Relaxed surfaces of MnMoO4 (Cmcm)

Miller indices refer to the conventional cell with roughly a = 5.9 Å, b = 8.8 Å, c = 6.6 Å. A slab's termination, or an adsorbate's site, needn't be the most stable one. Unless it was free, the lattice is the bulk crystal's, which may come from another functional.

A (011) slab (8 Mn, 8 Mo and 32 O atoms), relaxed in r2SCAN+U:
48
Lattice="5.8525 0 0 0 10.972 0 0 0 24.8559" pbc="T T F"
O 2.926 8.622 7.032
O 2.926 3.282 7.429
O 1.492 5.871 7.443
O 4.361 5.871 7.443
Mo 2.926 4.997 7.967
Mn 0 6.795 8.492
Mn 2.926 1.717 8.629
Mo 2.926 8.96 8.682
O 2.926 10.733 8.873
O 1.413 8.24 9.409
O 4.439 8.24 9.409
O 2.926 5.009 9.729
O 1.483 2.387 10.008
O 4.369 2.387 10.008
O 0 5.357 10.049
O 0 10.877 9.966
Mo 0 1.536 10.574
Mn 0 8.974 10.903
Mn 2.926 3.633 11.222
Mo 0 5.519 11.782
O 0 7.227 12.125
O 0 1.494 12.315
O 1.451 9.749 12.4
O 4.402 9.749 12.4
O 2.926 2.006 12.54
O 1.475 4.723 12.456
O 4.377 4.723 12.456
O 2.926 7.245 12.732
Mo 2.926 8.953 13.074
Mn 0 10.84 13.633
Mn 2.926 5.499 13.954
Mo 2.926 1.964 14.281
O 1.443 1.112 14.847
O 4.409 1.112 14.847
O 2.926 9.116 14.807
O 2.926 3.595 14.889
O 0 9.464 15.127
O 1.513 6.233 15.447
O 4.34 6.233 15.447
O 0 3.739 15.979
Mn 0 1.784 16.226
Mo 0 5.512 16.173
Mn 2.926 7.678 16.365
Mo 0 9.476 16.889
O 0 0.219 17.427
O 1.434 8.602 17.413
O 4.418 8.602 17.413
O 0 5.846 17.824

A (112) slab (16 Mn, 16 Mo and 64 O atoms), relaxed in r2SCAN+U:
96
Lattice="10.54 0 0 4.0408 11.7605 0 0 0 26.5333" pbc="T T F"
O 5.364 0.7 7.032
O 10.634 0.7 7.032
Mo 0.527 0.28 8.616
Mo 5.797 0.28 8.616
O 5.654 8.322 8.598
O 10.924 8.322 8.598
O 6.222 11.42 8.645
O 11.492 11.42 8.645
O 4.628 5.559 8.765
O 9.898 5.559 8.765
Mn 7.141 9.648 9.203
Mn 12.412 9.648 9.203
O 8.853 10.7 9.221
O 14.123 10.7 9.221
Mn 5.304 3.783 9.381
Mn 10.574 3.783 9.381
Mo 4.716 7.169 9.538
Mo 9.987 7.169 9.538
O 5.657 1.812 9.691
O 10.927 1.812 9.691
O 3.064 7.8 9.899
O 8.334 7.8 9.899
O 1.872 4.489 9.987
O 7.142 4.489 9.986
O 5.564 6.943 11.051
O 10.834 6.943 11.051
O 4.31 3.671 11.273
O 9.58 3.671 11.273
O 6.676 9.731 11.311
O 11.946 9.731 11.311
O 3.51 0.739 11.453
O 8.779 0.739 11.453
Mo 2.615 4.217 11.551
Mo 7.885 4.216 11.551
Mn 5.287 1.782 11.849
Mn 10.557 1.782 11.849
Mn 7.328 7.737 11.863
Mn 12.598 7.737 11.863
O 1.729 2.95 12.347
O 6.999 2.95 12.347
Mo 6.697 11.24 12.301
Mo 11.967 11.24 12.301
O 2.603 5.718 12.535
O 7.873 5.718 12.535
O 0.972 0.022 12.656
O 6.242 0.022 12.656
O 3.787 8.563 12.744
O 9.057 8.563 12.744
O 7.544 10.929 13.79
O 12.814 10.929 13.79
O 6.319 7.709 13.877
O 11.589 7.709 13.877
O 4.687 2.014 13.998
O 9.958 2.014 13.998
O 5.562 4.782 14.186
O 10.832 4.782 14.186
Mo 4.635 8.252 14.232
Mo 9.905 8.252 14.232
Mn 7.274 5.95 14.685
Mn 12.544 5.95 14.685
Mn 9.273 11.755 14.67
Mn 14.543 11.755 14.67
Mo 4.675 3.515 14.982
Mo 9.945 3.515 14.982
O 3.781 6.992 15.08
O 9.051 6.992 15.08
O 4.655 9.761 15.222
O 9.925 9.761 15.222
O 2.98 4.061 15.261
O 8.251 4.061 15.261
O 1.727 0.789 15.483
O 6.997 0.789 15.483
O 5.418 3.242 16.547
O 10.688 3.242 16.547
O 8.267 11.692 16.634
O 13.537 11.692 16.634
O 6.904 5.92 16.842
O 12.174 5.92 16.842
Mo 2.574 0.562 16.995
Mo 7.844 0.562 16.995
Mn 1.987 3.949 17.152
Mn 7.257 3.949 17.152
O 7.748 8.792 17.312
O 13.018 8.792 17.312
Mn 4.19 9.845 17.331
Mn 9.46 9.844 17.331
O 2.663 2.173 17.768
O 7.933 2.173 17.768
Mo 6.763 7.452 17.918
Mo 12.033 7.452 17.918
O 5.109 8.072 17.889
O 10.38 8.072 17.889
O 5.677 11.17 17.936
O 10.947 11.17 17.936
O 7.197 7.032 19.501
O 12.467 7.032 19.501
